Relaxed structures from a DFT study of a Ge dangling bond (backed by three Ge) near the interface of Al2O3 on Ge(001)

They can include metastable forms and reference structures, such as a clean host or a free molecule. Learned potentials proposed many of the starting structures, and made any amorphous part.

A reaction's end (Al52Ge96H4O90, charge +1, net moment 1 μB), relaxed in HSE06:
242
Lattice="11.3521 0 0 0 11.3521 0 0.9681 0.4424 29.8057" pbc="T T T"
O 8.543 8.71 0.077
Ge 2.051 1.955 0.514
Ge 4.378 4.219 0.492
Ge 5.005 10.559 0.453
Ge 7.459 1.417 0.682
Ge 10.589 4.873 0.748
Ge 1.068 6.541 0.815
Ge 7.459 7.437 0.834
Ge 9.881 9.699 0.863
Ge 3.334 0.313 1.901
Ge 5.962 2.925 1.928
Ge 0.297 3.029 1.928
Ge 3.067 5.734 1.965
Ge 5.835 8.792 1.996
Ge 8.837 5.845 2.112
Ge 0.233 8.468 2.083
Ge 8.768 0.058 2.179
Ge 1.746 10.116 3.232
Ge 4.463 7.247 3.343
Ge 10.278 1.545 3.389
Ge 7.328 4.4 3.381
Ge 4.618 1.588 3.512
Ge 1.75 4.303 3.477
Ge 10.175 7.225 3.63
Ge 7.331 10.002 3.551
Ge 0.349 0.126 4.788
Ge 8.793 2.962 4.787
Ge 5.922 5.845 4.793
Ge 3.074 8.675 4.772
Ge 5.964 0.122 4.922
Ge 3.147 2.939 4.919
Ge 0.301 5.738 4.882
Ge 8.758 8.642 4.983
Ge 1.688 7.235 6.248
Ge 1.717 1.512 6.303
Ge 7.404 1.557 6.279
Ge 10.205 4.346 6.271
Ge 4.547 4.418 6.27
Ge 7.329 7.194 6.318
Ge 4.5 10.041 6.264
Ge 10.238 10.098 6.264
Ge 8.816 0.141 7.701
Ge 0.269 2.939 7.699
Ge 5.964 2.98 7.678
Ge 3.115 5.822 7.679
Ge 8.787 5.767 7.686
Ge 0.258 8.633 7.674
Ge 5.918 8.642 7.703
Ge 3.114 11.441 7.718
Ge 4.557 1.529 9.105
Ge 10.21 1.544 9.139
Ge 1.704 4.379 9.111
Ge 7.383 4.368 9.115
Ge 4.516 7.219 9.118
Ge 10.196 7.201 9.111
Ge 1.659 10.039 9.106
Ge 7.368 10.062 9.111
Ge 3.11 2.918 10.526
Ge 8.771 2.942 10.542
Ge 5.969 5.806 10.497
Ge 11.631 5.795 10.547
Ge 3.07 8.626 10.5
Ge 8.76 8.608 10.53
Ge 11.611 11.458 10.533
Ge 5.984 11.5 10.561
Ge 10.206 4.34 11.943
Ge 4.576 4.354 11.879
Ge 4.488 10.045 11.879
Ge 10.137 10.085 11.93
Ge 1.673 1.503 11.98
Ge 7.405 1.559 12.042
Ge 7.319 7.218 11.982
Ge 1.678 7.255 11.98
Ge 8.757 5.731 13.339
Ge 3.162 5.756 13.255
Ge 5.892 8.714 13.342
Ge 11.561 2.869 13.403
Ge 5.957 3.009 13.421
Ge 11.601 8.764 13.357
Ge 3.117 11.407 13.382
Ge 8.744 11.395 13.47
Ge 1.786 4.286 14.628
Ge 10.257 7.179 14.636
Ge 4.525 7.145 14.727
Ge 4.632 1.406 14.792
Ge 7.551 4.234 14.908
H 7.97 9.069 14.92
Ge 1.698 10.068 14.908
Ge 6.87 10.436 14.881
Ge 10.329 1.361 14.972
Ge 11.793 5.82 15.873
Ge 6.281 5.983 16.029
Ge 3.037 2.76 16.085
Ge 2.823 8.27 16.128
Ge 8.727 8.334 16.135
Ge 8.502 2.315 16.238
Ge 0.677 0.332 16.556
O 7.421 7.239 16.733
Ge 6.23 1.278 16.759
O 1.502 7.027 16.836
H 11.045 5.165 17.046
O 1.734 1.855 17.088
O 9.081 9.488 17.34
O 6.121 3.095 17.4
O 3.572 9.114 17.429
O 3.47 3.54 17.649
O 5.751 5.841 17.751
O 8.833 2.552 18.041
O 11.682 10.961 18.075
O 6.453 9.22 18.254
Al 5.119 4.25 18.414
O 6.245 1.004 18.634
Al 1.835 3.147 18.594
Al 1.009 6.763 18.607
Al 6.586 7.391 18.56
Al 4.74 9.18 18.663
Al 7.191 2.554 18.886
O 1.667 5.095 18.858
O 11.432 3.07 19.017
Al 8.437 9.354 18.992
O 1.321 8.323 19.2
O 10.76 6.217 19.336
O 8.149 7.583 19.379
Al 11.742 9.766 19.388
Al 9.914 2.244 19.593
O 5.034 7.704 19.574
O 6.509 3.916 19.709
O 10.113 9.124 19.807
O 4.466 10.507 19.813
O 4.314 4.791 19.863
Al 11.218 4.598 20.047
O 7.818 10.624 20.04
Al 6.143 11.204 19.974
O 2.491 3.006 20.245
O 8.12 1.955 20.288
Al 9.807 7.42 20.344
Al 2.669 4.925 20.384
O 10.245 0.728 20.585
O 9.783 3.768 20.709
O 1.379 10.715 20.68
Al 3.134 10.525 21.047
O 2.938 6.583 21.113
Al 5.595 4.423 21.151
O 1.05 4.969 21.324
Al 4.508 7.488 21.26
Al 8.399 0.36 21.392
Al 11.611 0.439 21.65
O 6.302 0.491 21.632
Al 8.409 3.148 21.61
O 5.639 6.123 21.676
O 11.165 7.386 21.739
O 8.79 6.935 21.806
Al 2.714 2.377 21.892
O 3.575 9.032 21.941
O 3.487 0.679 21.964
Al 1.387 6.62 21.96
O 4.572 3.279 22.064
O 6.313 8.468 22.117
O 0.975 1.879 22.337
O 7.247 4.244 22.312
Al 7.088 6.912 22.269
O 8.763 1.701 22.571
O 8.426 10.374 22.735
Al 5.049 0.699 22.87
Al 10.029 7.096 23.07
O 11.284 10.873 23.145
Al 6.835 9.682 23.249
O 2.586 3.238 23.506
O 1.719 6.702 23.613
Al 3.932 9.145 23.702
O 5.244 10.446 23.653
Al 4.307 3.439 23.821
O 7.409 6.423 23.95
Al 9.78 10.26 23.976
Al 0.903 2.685 24.062
Al 7.102 4.581 24.099
O 4.888 1.804 24.248
O 10.382 5.787 24.24
O 9.967 8.461 24.177
Al 8.871 1.842 24.293
O 10.297 2.896 24.408
O 4.478 7.666 24.36
O 5.292 4.788 24.502
Al 1.079 10.909 24.549
O 7.383 2.781 24.55
O 2.656 10.051 24.604
Al 12.126 5.919 24.741
O 7.123 9.041 24.924
O 9.055 11.572 24.989
O 1.319 1.228 25.056
O 0.866 4.232 25.182
Al 9.939 4.39 25.391
Al 4.877 6.371 25.417
Al 7.657 7.378 25.423
O 11.244 10.052 25.562
O 8.156 4.718 25.671
Al 10.715 8.254 25.942
Al 5.202 1.432 26
O 12.011 6.983 26.144
O 6.603 11.69 26.162
Al 7.312 3.233 26.316
O 3.733 0.582 26.43
O 9.06 7.608 26.436
Al 6.449 9.945 26.354
Al 3.254 10.145 26.36
O 6.323 6.839 26.481
O 2.756 3.104 26.667
O 3.74 5.885 26.687
Al 8.416 11.665 26.721
Al 2.136 1.441 26.767
O 5.673 2.938 26.771
O 8.531 2.135 26.864
Al 0.907 3.831 26.96
O 10.448 4.044 27.044
O 2.756 8.511 26.96
O 4.878 9.6 26.954
O 1.705 10.969 27.216
Al 2.131 6.843 27.269
O 7.947 9.955 27.355
Al 11.276 10.572 27.426
O 11.937 2.162 27.488
Al 3.434 4.368 27.617
O 10.715 8.914 27.641
O 9.996 11.74 27.565
Al 10.141 2.267 27.76
O 1.758 5.096 27.863
Al 9 8.646 27.973
Al 6.379 6.804 28.293
Al 3.861 8.607 28.441
O 6.22 5.176 28.892
O 7.986 7.449 28.911
H 5.536 10.497 28.911
O 2.602 1.355 28.984
O 2.53 7.327 28.974
Al 2.133 11.034 28.99
O 5.233 7.782 29.057
H 10.975 5.035 29.181
O 11.771 10.777 29.295
O 9.567 2.583 29.408
O 3.938 3.772 29.367
O 3.291 9.918 29.455
O 7.288 0.739 29.698
